Relaxed point defects in Y2SiO5 (C2/c)

Each is one defect in a periodic cell, named by the atoms that it adds and removes. Nearby atoms may have rearranged, and its site needn't be the most stable one. Unless it was free, the lattice is the bulk crystal's, which may come from another functional.

O in place of one Y atom (O61Si12Y23, charge -4, atomic moments summing to 0.9 μB), loosely relaxed in r2SCAN:
96
Lattice="-5.5571 0 8.8217 -7.2155 10.1085 -0.0011 -7.2155 -10.1085 -0.0011" pbc="T T T"
Y -7.903 -8.444 0.304
Y -8.052 -1.766 0.304
O -3.283 3.799 0.348
Y -7.977 5.083 0.312
O -10.599 0.333 0.483
O -3.253 -2.89 0.654
O -8.124 -3.995 0.93
O -8.066 9.564 0.888
O -7.983 2.859 0.975
O -6.683 -6.636 1.156
O -6.854 0.01 1.209
O -6.783 6.752 1.27
Y -2.977 -0.73 1.438
O -2.744 1.484 1.402
Y -10.11 2.392 1.352
Y -10.254 -4.339 1.513
O -5.34 -4.3 1.477
O -5.264 2.388 1.495
O -9.996 4.776 1.536
O -10.036 -2.016 1.592
Si -3.68 2.786 1.585
O -12.564 -1.018 1.709
Si -10.992 -0.673 1.689
Si -10.985 6.09 1.715
O -14.36 1.49 2.568
Si -13.466 2.825 2.588
Si -6.378 -0.564 2.672
O -11.89 2.461 2.733
O -7.364 -1.879 2.842
O -4.836 -1.021 2.757
Si -6.377 6.277 2.775
O -10.552 -6.389 2.857
O -12.022 -4.164 2.927
O -7.301 4.905 2.918
Y -7.059 -4.163 2.959
Y -7.004 2.629 2.967
O -10.42 0.005 3.067
Y -14.453 -0.574 3.239
O -10.755 6.5 3.266
O -9.286 8.95 3.316
O -9.163 2.692 3.48
O -9.173 -4.003 3.556
O -6.72 0.544 3.81
O -13.848 3.898 3.753
O -14.024 -2.774 3.927
Y -9.346 -1.752 4.122
Y -9.357 4.946 4.061
Y -10.825 1.641 4.639
Y -10.746 -5.111 4.68
Y -10.791 8.424 4.685
O -12.804 -0.313 4.871
O -5.903 3.004 4.924
O -6.129 -3.817 5.024
O -3.671 0.452 5.297
O -10.889 3.957 5.266
O -10.813 -2.773 5.393
O -15.136 0.274 5.455
O -9.482 0.036 5.584
O -9.528 -6.664 5.715
O -9.587 6.621 5.721
Y -13.018 4.183 5.824
Y -12.918 -2.383 5.867
Y -5.658 0.866 5.859
O -12.747 1.979 5.853
O -8.041 4.301 5.893
O -12.746 -4.737 6.005
O -8.11 -2.385 6.017
O -5.608 -1.397 5.951
Si -13.677 -6.089 6.071
Si -13.661 0.597 6.064
Si -6.534 -2.718 6.161
Y -16.804 0.815 7.007
Si -16.36 -2.806 7.137
Si -9.112 0.623 7.066
Si -9.112 -6.115 7.17
O -17.295 -1.469 7.226
O -7.551 1.005 7.222
O -10.134 1.914 7.188
O -14.782 -2.452 7.268
Y -9.873 4.226 7.275
O -14.765 4.439 7.284
O -10.084 -4.815 7.429
O -12.993 -0.292 7.36
O -13.293 -6.714 7.521
Y -9.844 -2.577 7.451
O -14.365 1.342 7.569
O -13.314 6.857 7.635
O -11.88 -9.421 7.886
O -12 4.051 7.873
O -11.987 -2.738 7.969
O -9.563 -0.474 8.187
O -16.683 2.827 8.24
O -16.79 -3.852 8.312
Y -12.134 -4.977 8.479
Y -12.18 1.753 8.459
Y -12.042 8.588 8.618

O in place of one Si atom (O61Si11Y24, charge +2), loosely relaxed in r2SCAN:
96
Lattice="-5.5571 0 8.8217 -7.2155 10.1085 -0.0011 -7.2155 -10.1085 -0.0011" pbc="T T T"
Y -7.971 -8.467 0.244
Y -7.928 -1.681 0.287
Y -7.937 5.027 0.336
O -10.385 0.436 0.425
O -3.248 -2.902 0.562
O -3.293 3.889 0.574
O -8.055 -3.959 0.871
O -8.016 2.7 0.931
O -8.016 9.498 0.892
O -6.659 -0.056 1.221
O -6.715 6.748 1.24
O -12.454 -1.017 1.429
Y -10.1 2.537 1.43
O -5.236 -4.426 1.54
Y -10.181 -4.168 1.461
Y -2.94 -0.802 1.455
Si -10.925 -0.593 1.533
O -2.724 1.471 1.542
O -7.149 -6.551 1.578
O -5.261 2.391 1.572
O -9.921 4.802 1.601
O -9.888 -1.818 1.747
Si -3.698 2.786 1.706
Si -10.897 6.127 1.701
Si -6.276 -0.633 2.699
O -14.55 1.561 2.671
O -13.826 2.845 2.722
Si -6.301 6.148 2.703
O -7.213 -1.982 2.83
O -7.268 4.825 2.834
O -11.952 -4.321 2.869
Y -7.06 -4.253 2.887
O -4.702 -0.947 2.885
Y -14.194 -0.846 2.925
O -11.644 1.393 2.867
O -10.671 0.241 3.002
Y -7.01 2.567 3.001
O -10.522 -6.736 3.179
O -10.505 6.737 3.165
O -9.157 -4.008 3.514
O -9.171 2.77 3.512
O -9.085 9.543 3.484
O -13.967 -2.881 3.839
O -6.798 0.438 3.818
O -14.309 3.557 3.876
Y -9.288 -8.4 4.126
Y -9.195 -1.764 4.128
Y -9.249 5.055 4.116
Y -10.727 -5.008 4.728
Y -10.642 8.492 4.703
O -6.137 -3.979 4.934
O -13.264 -0.444 4.93
Y -10.619 1.828 4.871
O -6.028 2.883 5.053
O -10.819 -9.462 5.278
O -10.804 -2.69 5.298
O -10.852 4.043 5.309
O -9.458 0.033 5.641
O -9.553 -6.752 5.734
O -9.463 6.755 5.674
Y -12.95 -2.501 5.848
Y -5.742 0.752 5.799
O -8.01 -2.384 5.949
O -5.463 -1.536 5.917
O -12.719 -4.792 6.011
O -15.229 1.041 5.954
O -12.68 1.941 5.966
Y -12.97 4.155 5.96
O -8.037 4.344 5.997
Si -6.459 -2.838 6.059
Si -13.672 0.629 6.089
Si -13.685 -6.126 6.172
Si -16.29 -2.711 7.122
Si -9.055 0.627 7.119
Si -9.133 -6.123 7.184
O -10.042 -4.758 7.235
O -17.266 -1.391 7.199
O -7.492 1.003 7.243
O -10.014 1.964 7.235
O -14.726 -2.341 7.277
Y -17.061 0.892 7.318
O -14.768 4.284 7.344
Y -9.788 -2.503 7.369
Y -9.817 4.276 7.4
O -13.237 0.021 7.539
O -13.265 6.679 7.524
O -13.278 -6.635 7.682
O -11.974 -9.463 7.859
O -11.93 -2.698 7.902
O -11.952 4.005 7.93
O -16.748 -3.747 8.297
O -9.499 -0.435 8.26
O -16.858 2.958 8.35
Y -12.063 8.446 8.45
Y -12.032 -4.881 8.453
Y -12.012 1.697 8.543

O in place of one Si atom (O61Si11Y24, charge -2), loosely relaxed in r2SCAN:
96
Lattice="-5.5571 0 8.8217 -7.2155 10.1085 -0.0011 -7.2155 -10.1085 -0.0011" pbc="T T T"
Y -7.955 -1.684 0.286
Y -7.923 4.962 0.297
Y -7.828 -8.489 0.503
O -3.236 -2.894 0.54
O -10.428 0.452 0.541
O -3.29 3.869 0.554
O -8.072 -3.896 0.822
O -8.045 9.349 0.84
O -7.984 2.723 0.924
O -6.666 6.658 1.206
O -6.706 -0.021 1.264
Y -10.184 -4.18 1.415
O -5.248 -4.331 1.486
O -9.923 -1.951 1.484
O -12.436 -1.035 1.51
Y -2.933 -0.825 1.45
O -2.753 1.443 1.503
O -5.258 2.393 1.54
Y -10.216 2.559 1.475
O -7.259 -6.326 1.604
O -9.909 4.829 1.552
Si -10.88 -0.626 1.675
Si -3.694 2.767 1.682
Si -10.898 6.137 1.678
O -14.689 1.263 2.64
Si -6.296 -0.638 2.719
Si -6.295 6.119 2.698
O -6.46 -6.532 2.828
O -7.264 -1.962 2.833
O -4.731 -1.01 2.847
O -7.251 4.792 2.843
O -11.945 -4.359 2.859
Y -7.095 -4.29 2.897
Y -14.224 -0.753 2.915
O -11.664 2.245 2.88
Y -7.001 2.523 2.988
O -10.517 -6.766 3.154
O -10.44 -0.156 3.172
O -10.521 6.698 3.159
O -9.203 -3.992 3.46
O -9.165 9.407 3.488
O -9.054 2.749 3.57
O -13.955 -2.921 3.833
O -6.724 0.426 3.877
Y -9.087 -8.381 4.024
O -7.388 -6.399 4.01
Y -9.226 -1.759 4.112
Y -9.259 4.997 4.096
Y -10.721 1.701 4.609
Y -10.699 -5.03 4.693
Y -10.681 8.486 4.692
O -6.046 -3.925 4.915
O -13.216 -0.472 4.974
O -6.015 2.88 5.059
O -10.8 -9.462 5.314
O -10.811 -2.749 5.304
O -10.825 4.047 5.318
O -9.456 6.755 5.619
O -9.528 -6.714 5.685
O -9.451 -0.044 5.705
Y -12.944 -2.542 5.818
Y -12.966 4.113 5.823
Y -5.716 0.79 5.911
O -12.688 -4.818 6.022
O -8.002 -2.458 5.96
O -5.481 -1.504 5.963
O -15.209 1.007 5.954
O -12.668 1.909 6.012
O -8.002 4.364 6.02
Si -6.437 -2.842 6.074
Si -13.654 0.605 6.108
Si -13.659 -6.145 6.195
Si -9.112 -6.117 7.141
Si -16.285 -2.756 7.081
Si -9.056 0.616 7.148
O -14.721 -2.382 7.23
O -17.248 -1.43 7.198
O -10.027 -4.757 7.254
Y -9.795 -2.48 7.347
Y -17.019 0.856 7.335
O -7.49 0.976 7.319
O -10.019 1.939 7.279
O -14.743 4.3 7.278
Y -9.829 4.19 7.351
O -13.223 6.668 7.528
O -13.279 0.019 7.582
O -13.236 -6.673 7.69
O -11.907 -9.488 7.936
O -11.934 -2.686 7.878
O -11.964 3.977 7.867
O -16.756 -3.816 8.223
O -9.543 -0.446 8.293
O -16.825 2.94 8.28
Y -12.044 -4.895 8.491
Y -12.029 1.709 8.524
Y -12.028 8.417 8.503

O in place of one Si atom (O61Si11Y24, charge -4), loosely relaxed in r2SCAN:
96
Lattice="-5.5571 0 8.8217 -7.2155 10.1085 -0.0011 -7.2155 -10.1085 -0.0011" pbc="T T T"
Y -7.968 4.945 0.293
Y -7.914 -1.745 0.358
Y -7.697 -8.433 0.486
O -3.337 3.913 0.541
O -3.276 -2.845 0.624
O -10.564 0.51 0.624
O -5.968 -6.935 0.754
O -8.119 -3.94 0.871
O -8.072 2.713 0.917
O -8.004 9.363 0.856
O -6.716 6.64 1.227
O -6.718 0.001 1.313
O -7.19 -6.34 1.385
Y -10.209 -4.157 1.431
O -9.916 -1.916 1.492
Y -2.891 -0.748 1.48
O -2.695 1.501 1.455
O -5.311 -4.281 1.572
O -12.446 -1.11 1.573
O -5.234 2.396 1.597
Y -10.465 2.615 1.578
O -9.975 4.854 1.585
Si -10.909 -0.627 1.721
Si -3.662 2.789 1.677
Si -10.962 6.172 1.74
O -14.595 1.263 2.663
Si -6.333 6.098 2.711
O -7.256 -1.991 2.832
Si -6.303 -0.657 2.754
O -7.293 4.772 2.85
O -11.98 -4.381 2.856
O -4.726 -0.974 2.865
Y -7.091 2.471 2.944
Y -7.103 -4.53 2.973
Y -14.235 -0.768 2.962
O -10.411 -6.674 3.105
O -11.785 2.375 3.143
O -10.481 -0.154 3.223
O -10.573 6.676 3.235
O -9.218 -3.972 3.473
O -9.134 9.266 3.465
O -9.115 2.737 3.57
O -13.95 -2.943 3.864
O -6.77 0.396 3.911
Y -8.759 -8 4.046
Y -9.197 -1.765 4.137
Y -9.303 4.993 4.108
O -7.323 -6.286 4.255
Y -10.733 -5.002 4.686
Y -10.707 1.709 4.727
Y -10.679 8.513 4.712
O -6.011 -3.891 4.932
O -6.045 2.895 4.932
O -13.204 -0.489 5.042
O -10.79 -9.455 5.314
O -10.802 -2.764 5.334
O -10.82 4.052 5.363
O -9.457 6.755 5.647
O -9.472 -0.082 5.748
Y -13.026 4.09 5.748
O -9.66 -6.66 5.752
Y -12.94 -2.566 5.856
Y -5.681 0.832 5.904
O -15.166 1.054 5.945
O -12.709 -4.829 5.971
O -8.005 -2.468 5.992
O -5.493 -1.474 5.973
O -8.033 4.377 5.963
Si -13.694 -6.154 6.089
Si -6.425 -2.828 6.09
O -12.627 1.874 6.143
Si -13.64 0.59 6.174
Si -16.28 -2.754 7.101
Si -9.091 -6.084 7.164
O -17.207 -1.41 7.207
Si -9.045 0.599 7.174
O -14.735 4.406 7.237
O -14.709 -2.427 7.267
Y -17.003 0.868 7.298
O -7.472 0.907 7.303
O -9.989 1.941 7.297
O -10.029 -4.763 7.404
Y -9.807 -2.505 7.406
Y -9.859 4.214 7.352
O -13.302 -6.763 7.53
O -13.22 6.714 7.56
O -13.345 -0.002 7.66
O -11.879 -9.535 7.917
O -11.941 -2.682 7.899
O -11.963 3.969 7.936
O -16.794 -3.79 8.247
O -16.591 2.858 8.234
O -9.557 -0.444 8.324
Y -12.11 -5.017 8.519
Y -12.007 8.416 8.513
Y -12.055 1.731 8.552

O in place of one Si atom (O61Si11Y24, charge -6), loosely relaxed in r2SCAN:
96
Lattice="-5.5571 0 8.8217 -7.2155 10.1085 -0.0011 -7.2155 -10.1085 -0.0011" pbc="T T T"
Y -7.974 -1.723 0.306
Y -7.965 4.916 0.329
Y -7.615 -8.213 0.567
O -5.816 -6.919 0.602
O -3.26 -2.865 0.639
O -3.549 3.744 0.558
O -10.69 0.53 0.662
O -7.975 -3.846 0.791
O -8.006 2.744 0.932
O -8.018 9.417 0.877
O -6.779 6.671 1.227
O -6.749 -0.081 1.267
Y -9.936 -4.505 1.443
Y -11.051 2.712 1.371
O -9.919 -1.936 1.483
Y -2.868 -0.738 1.496
O -10.005 4.791 1.549
O -5.292 -4.318 1.592
O -12.483 -1.144 1.62
O -2.681 1.481 1.606
O -5.293 2.146 1.615
Si -10.936 -0.667 1.733
Si -10.943 6.138 1.736
Si -3.774 2.672 1.75
O -8.31 -6.177 1.906
O -14.483 1.298 2.63
O -11.925 -4.31 2.735
Si -6.31 -0.675 2.729
Si -6.283 6.137 2.676
O -4.74 -1.036 2.833
O -7.263 -1.997 2.88
O -7.228 4.791 2.86
Y -7.104 -4.514 2.965
Y -14.271 -0.738 2.993
Y -7.111 2.487 2.962
O -10.717 -6.714 3.18
O -10.517 -0.204 3.245
O -11.869 2.363 3.198
O -10.571 6.592 3.241
O -9.141 9.069 3.446
O -9.206 -3.973 3.516
Y -8.569 -7.55 3.722
O -9.063 2.742 3.708
O -13.872 -2.935 3.87
O -6.729 0.411 3.876
Y -9.204 -1.791 4.109
Y -9.274 4.951 4.105
O -14.257 3.908 4.285
Y -10.838 -4.953 4.628
Y -10.696 1.682 4.7
Y -10.739 8.427 4.693
O -5.894 -3.793 4.936
O -13.16 -0.442 5.047
O -6.052 2.903 5.04
O -10.838 -9.613 5.341
O -10.795 -2.767 5.339
O -10.769 4.041 5.379
O -9.486 -6.406 5.542
O -9.434 -0.122 5.743
O -15.194 1.106 5.728
O -9.518 6.72 5.682
Y -12.896 4.199 5.832
Y -12.912 -2.51 5.866
Y -5.677 0.818 5.934
O -12.692 -4.808 6.017
O -7.997 -2.508 5.997
O -5.526 -1.431 6.036
O -8.026 4.45 5.954
Si -13.711 -6.104 6.146
Si -6.41 -2.81 6.114
Si -13.693 0.677 6.11
O -12.636 1.923 6.159
Si -8.997 -6.038 7.039
Si -16.262 -2.823 7.13
O -14.708 -2.386 7.187
Si -9.027 0.589 7.16
Y -16.939 0.751 7.205
O -14.676 4.528 7.227
O -17.228 -1.513 7.322
O -7.474 0.968 7.301
O -10.02 1.892 7.253
Y -9.784 -2.515 7.408
Y -9.813 4.161 7.368
O -10 -4.798 7.456
O -13.517 0.095 7.632
O -13.182 6.729 7.573
O -13.44 -6.615 7.652
O -11.855 -9.462 7.925
O -11.898 -2.578 7.865
O -16.405 2.75 7.919
O -11.915 3.996 7.974
O -16.571 -3.927 8.274
O -9.502 -0.461 8.318
Y -12.106 1.727 8.549
Y -12.027 -5.062 8.561
Y -12.049 8.489 8.552

O in place of one Si atom (O61Si11Y24, charge +1, atomic moments summing to 0.9 μB), loosely relaxed in r2SCAN:
96
Lattice="-5.5571 0 8.8217 -7.2155 10.1085 -0.0011 -7.2155 -10.1085 -0.0011" pbc="T T T"
Y -7.945 -1.667 0.277
Y -7.944 5.019 0.327
Y -7.912 -8.468 0.375
O -10.385 0.417 0.42
O -3.227 -2.919 0.553
O -3.303 3.89 0.578
O -8.051 9.424 0.847
O -8.081 -3.906 0.866
O -8.037 2.698 0.925
O -6.69 -0.029 1.241
O -6.694 6.712 1.231
O -12.459 -1.033 1.44
Y -2.949 -0.818 1.445
Y -10.12 2.522 1.436
O -5.245 -4.375 1.513
Y -10.185 -4.173 1.473
Si -10.931 -0.609 1.53
O -2.77 1.451 1.524
O -7.132 -6.43 1.569
O -5.281 2.416 1.57
O -9.942 4.783 1.588
O -9.901 -1.84 1.745
Si -3.71 2.781 1.705
Si -10.899 6.12 1.693
O -14.671 1.319 2.642
Si -6.295 -0.621 2.712
O -13.586 3.163 2.662
Si -6.307 6.135 2.708
O -7.28 4.811 2.827
O -11.958 -4.343 2.887
Y -7.053 -4.226 2.888
O -7.26 -1.947 2.851
O -4.731 -0.991 2.861
Y -14.226 -0.817 2.911
O -11.627 1.365 2.88
O -10.638 0.215 2.998
Y -7.019 2.557 3.003
O -10.512 -6.747 3.173
O -10.513 6.708 3.165
O -9.166 -4.009 3.522
O -9.176 2.767 3.516
O -9.144 9.457 3.48
O -13.981 -2.91 3.85
O -6.756 0.459 3.845
O -14.127 3.735 3.849
Y -9.214 -8.429 4.065
Y -9.222 -1.766 4.137
Y -9.246 5.055 4.118
Y -10.726 -5.033 4.733
Y -10.686 8.482 4.696
O -6.09 -3.902 4.926
O -13.217 -0.458 4.936
Y -10.624 1.825 4.881
O -6.032 2.898 5.048
O -10.819 -9.462 5.271
O -10.809 -2.703 5.309
O -10.843 4.041 5.314
O -9.432 0.05 5.638
O -9.529 -6.764 5.718
O -9.486 6.743 5.675
Y -12.955 -2.518 5.84
Y -5.734 0.792 5.856
O -15.213 1.01 5.926
Y -12.975 4.188 5.916
O -12.718 -4.799 6.031
O -8.029 -2.397 5.956
O -5.491 -1.49 5.97
O -12.678 1.951 5.973
O -8.038 4.346 6.006
Si -6.467 -2.81 6.073
Si -13.652 0.624 6.074
Si -13.687 -6.129 6.185
Si -16.297 -2.715 7.113
Si -9.044 0.623 7.134
Si -9.125 -6.134 7.17
O -10.061 -4.786 7.237
O -17.275 -1.4 7.194
O -10.012 1.961 7.241
O -14.735 -2.332 7.256
Y -17.045 0.879 7.289
O -7.486 0.99 7.3
O -14.765 4.301 7.32
Y -9.806 -2.528 7.378
Y -9.823 4.273 7.403
O -13.237 0.033 7.541
O -13.267 6.674 7.522
O -13.28 -6.659 7.684
O -11.942 -9.448 7.899
O -11.943 -2.691 7.904
O -11.958 4.005 7.923
O -9.534 -0.452 8.248
O -16.737 -3.752 8.296
O -16.826 2.935 8.334
Y -12.068 -4.894 8.483
Y -12.024 1.711 8.534
Y -12.069 8.443 8.458

O in place of one Si atom (O61Si11Y24, charge -1, atomic moments summing to 0.9 μB), loosely relaxed in r2SCAN:
96
Lattice="-5.5571 0 8.8217 -7.2155 10.1085 -0.0011 -7.2155 -10.1085 -0.0011" pbc="T T T"
Y -7.955 -1.685 0.283
Y -7.944 4.991 0.307
Y -7.836 -8.493 0.509
O -3.181 -2.914 0.528
O -10.421 0.447 0.509
O -3.319 3.876 0.56
O -8.08 -3.916 0.843
O -8.032 9.371 0.843
O -8.034 2.707 0.927
O -6.668 6.658 1.214
O -6.705 -0.024 1.259
Y -10.195 -4.174 1.438
Y -2.921 -0.826 1.448
O -5.249 -4.269 1.462
O -12.433 -1.035 1.508
O -2.773 1.442 1.501
Y -10.178 2.511 1.456
O -7.031 -6.403 1.565
O -9.915 -1.92 1.565
O -5.282 2.402 1.565
O -9.961 4.782 1.571
Si -10.889 -0.601 1.664
Si -3.71 2.768 1.691
Si -10.893 6.14 1.667
O -14.71 1.288 2.648
Si -6.294 -0.634 2.718
Si -6.306 6.122 2.711
O -7.264 -1.958 2.837
O -4.731 -1.01 2.843
O -11.861 1.934 2.835
O -13.472 3.625 2.781
O -7.281 4.798 2.841
O -11.958 -4.366 2.878
Y -7.066 -4.26 2.889
Y -14.214 -0.735 2.925
Y -7.025 2.531 3.006
O -10.45 -0.025 3.136
O -10.51 6.696 3.149
O -10.506 -6.757 3.153
O -9.182 -4.004 3.477
O -9.144 2.737 3.529
O -9.167 9.402 3.489
O -13.971 -2.916 3.841
O -7.192 -6.397 3.917
O -6.728 0.439 3.869
Y -9.118 -8.412 4.017
Y -9.24 -1.737 4.1
Y -9.267 5.017 4.105
Y -10.702 -5.034 4.704
Y -10.699 1.695 4.73
Y -10.691 8.478 4.693
O -6.055 -3.912 4.92
O -13.184 -0.47 4.977
O -6.039 2.876 5.063
O -10.807 -9.465 5.308
O -10.806 -2.734 5.3
O -10.855 4.003 5.284
O -9.485 6.73 5.643
O -9.473 -6.711 5.67
O -9.444 0.003 5.679
Y -12.947 -2.548 5.821
O -8.011 -2.427 5.948
Y -5.718 0.787 5.914
O -15.208 0.991 5.936
Y -12.978 4.143 5.87
O -12.701 -4.826 6.023
O -5.486 -1.492 5.968
O -12.676 1.924 6.009
O -8.025 4.347 6.012
Si -6.447 -2.822 6.074
Si -13.651 0.605 6.101
Si -13.677 -6.148 6.202
Si -9.102 -6.124 7.142
Si -16.29 -2.755 7.09
Si -9.046 0.622 7.147
O -10.042 -4.78 7.241
O -14.726 -2.377 7.232
O -17.252 -1.429 7.194
Y -17.022 0.842 7.314
O -7.486 0.983 7.323
O -10.032 1.94 7.25
O -14.742 4.314 7.299
Y -9.793 -2.51 7.351
Y -9.834 4.21 7.365
O -13.239 6.677 7.526
O -13.276 0.032 7.582
O -13.261 -6.669 7.703
O -11.911 -9.472 7.947
O -11.937 -2.682 7.883
O -11.963 3.992 7.901
O -16.752 -3.806 8.247
O -9.535 -0.455 8.271
O -16.796 2.921 8.282
Y -12.053 -4.893 8.486
Y -12.037 1.711 8.532
Y -12.025 8.419 8.5

O in place of one Si atom (O61Si11Y24, charge -3, atomic moments summing to 0.9 μB), loosely relaxed in r2SCAN:
96
Lattice="-5.5571 0 8.8217 -7.2155 10.1085 -0.0011 -7.2155 -10.1085 -0.0011" pbc="T T T"
Y -7.943 4.959 0.288
Y -7.923 -1.739 0.352
Y -7.764 -8.525 0.478
O -3.322 3.902 0.537
O -3.31 -2.857 0.622
O -10.526 0.484 0.577
O -8.035 9.353 0.837
O -8.104 -3.96 0.885
O -8.047 2.701 0.93
O -6.041 -6.983 0.975
O -6.718 6.656 1.245
O -6.707 -0.021 1.292
Y -10.213 -4.172 1.44
O -7.221 -6.391 1.46
O -9.913 -1.914 1.542
O -12.452 -1.092 1.542
Y -2.927 -0.766 1.476
O -2.702 1.487 1.473
Y -10.295 2.578 1.511
O -9.949 4.841 1.546
O -5.307 -4.333 1.577
O -5.228 2.391 1.59
Si -10.917 -0.619 1.698
Si -3.659 2.788 1.678
Si -10.955 6.138 1.735
Si -6.304 -0.66 2.746
O -14.582 1.243 2.654
Si -6.33 6.099 2.724
O -7.27 -1.985 2.838
O -11.976 -4.376 2.871
O -4.735 -1.006 2.871
Y -14.259 -0.798 2.942
O -7.282 4.769 2.858
Y -7.114 -4.467 3.001
Y -7.039 2.492 2.967
O -11.762 2.552 3.03
O -10.411 -6.668 3.104
O -10.52 -0.084 3.189
O -10.568 6.641 3.231
O -9.147 9.247 3.447
O -9.226 -3.959 3.484
O -9.099 2.72 3.567
O -13.959 -2.952 3.88
O -6.757 0.406 3.896
Y -8.756 -8.004 4.037
Y -9.231 -1.737 4.117
Y -9.287 4.988 4.117
O -7.315 -6.278 4.226
Y -10.727 -5.007 4.701
Y -10.728 1.73 4.684
Y -10.673 8.493 4.706
O -6.018 -3.893 4.947
O -13.221 -0.494 5.017
O -6.023 2.897 4.987
O -10.79 -9.472 5.302
O -10.814 -2.738 5.337
O -10.82 4.029 5.351
O -9.466 -0.014 5.692
O -9.464 6.729 5.666
O -9.654 -6.675 5.755
Y -13.034 4.082 5.758
Y -12.956 -2.558 5.863
Y -5.675 0.812 5.894
O -15.164 1.064 5.95
O -12.697 -4.82 6.008
O -8.016 -2.445 5.97
O -5.49 -1.485 5.982
O -8.013 4.355 6.003
Si -13.669 -6.154 6.149
Si -6.443 -2.822 6.097
O -12.616 1.866 6.092
Si -13.638 0.587 6.153
Si -16.29 -2.756 7.113
Si -9.045 0.626 7.141
Si -9.103 -6.092 7.169
O -17.218 -1.41 7.196
O -14.72 -2.423 7.287
Y -17.01 0.877 7.272
O -7.475 0.947 7.293
O -10.004 1.956 7.272
O -14.743 4.369 7.255
O -10.028 -4.754 7.381
Y -9.797 -2.493 7.395
Y -9.861 4.227 7.359
O -13.24 -6.726 7.609
O -13.315 -0.006 7.635
O -13.256 6.715 7.57
O -11.881 -9.533 7.914
O -11.937 -2.701 7.915
O -11.965 3.966 7.922
O -16.808 -3.779 8.27
O -9.551 -0.432 8.283
O -16.668 2.887 8.268
Y -12.076 -4.952 8.528
Y -12.035 1.724 8.545
Y -12.017 8.418 8.502

O in place of one Si atom (O61Si11Y24, charge -5, atomic moments summing to 0.8 μB), loosely relaxed in r2SCAN:
96
Lattice="-5.5571 0 8.8217 -7.2155 10.1085 -0.0011 -7.2155 -10.1085 -0.0011" pbc="T T T"
Y -7.976 4.903 0.209
Y -7.893 -1.732 0.351
Y -7.578 -8.339 0.575
O -5.641 -7.084 0.605
O -3.311 -2.821 0.642
O -3.362 3.92 0.564
O -10.711 0.582 0.695
O -8.113 -3.866 0.823
O -8.013 2.733 0.874
O -8.01 9.342 0.893
O -6.743 6.587 1.217
O -6.729 0.016 1.329
O -7.563 -6.256 1.443
Y -10.178 -4.147 1.417
O -9.902 -1.843 1.544
Y -2.893 -0.714 1.468
O -2.631 1.535 1.523
O -5.305 -4.313 1.607
O -12.468 -1.179 1.608
O -5.21 2.341 1.581
Y -10.792 2.716 1.615
O -9.974 4.862 1.566
Si -3.658 2.791 1.698
Si -10.963 -0.604 1.756
Si -10.959 6.177 1.754
O -14.474 1.232 2.712
Si -6.333 6.058 2.698
O -11.968 -4.366 2.837
O -7.261 -1.998 2.828
Si -6.313 -0.664 2.763
Y -7.159 -4.584 2.948
O -4.734 -0.973 2.86
Y -7.126 2.431 2.893
O -7.264 4.721 2.876
Y -14.267 -0.826 2.986
O -10.465 -6.676 3.139
O -10.549 6.674 3.243
O -10.596 -0.086 3.263
O -11.903 2.759 3.427
O -9.237 -3.948 3.451
O -9.154 2.725 3.522
O -9.164 9.303 3.462
O -13.975 -2.996 3.862
O -6.799 0.376 3.922
Y -8.747 -7.995 3.989
Y -9.214 -1.748 4.119
Y -9.258 5 4.106
O -7.411 -6.285 4.268
Y -10.718 -5.017 4.674
Y -10.695 8.526 4.718
Y -10.664 1.751 4.771
O -5.986 -3.92 4.928
O -6.083 2.858 4.9
O -13.227 -0.554 5.076
O -10.818 -9.462 5.328
O -10.796 -2.77 5.33
O -10.712 4.083 5.406
Y -12.949 4.006 5.568
O -9.443 6.786 5.648
O -9.458 -0.089 5.734
O -9.677 -6.686 5.755
O -12.672 -4.867 5.932
Y -12.936 -2.623 5.866
O -5.506 -1.483 5.941
Y -5.703 0.831 5.929
O -15.181 1.028 5.899
O -8.009 -2.49 5.955
O -7.993 4.39 5.991
Si -13.662 -6.181 6.066
Si -6.426 -2.851 6.072
O -12.618 1.818 6.144
Si -13.666 0.558 6.174
Si -8.999 -6.08 7.11
Si -16.272 -2.725 7.102
O -14.662 4.485 7.083
O -17.194 -1.382 7.222
Si -9.043 0.587 7.166
O -9.973 1.943 7.245
O -14.699 -2.413 7.268
Y -17.014 0.914 7.302
O -7.478 0.882 7.324
O -9.984 -4.803 7.441
Y -9.802 -2.543 7.404
Y -9.839 4.238 7.373
O -13.226 -6.822 7.484
O -13.239 6.764 7.572
O -13.408 0.019 7.688
O -11.888 -9.559 7.929
O -11.922 -2.685 7.889
O -11.943 3.961 7.878
O -16.294 2.833 8.175
O -16.78 -3.761 8.253
O -9.588 -0.439 8.315
Y -12.055 1.734 8.525
Y -12.019 8.424 8.525
Y -12.092 -5.143 8.619
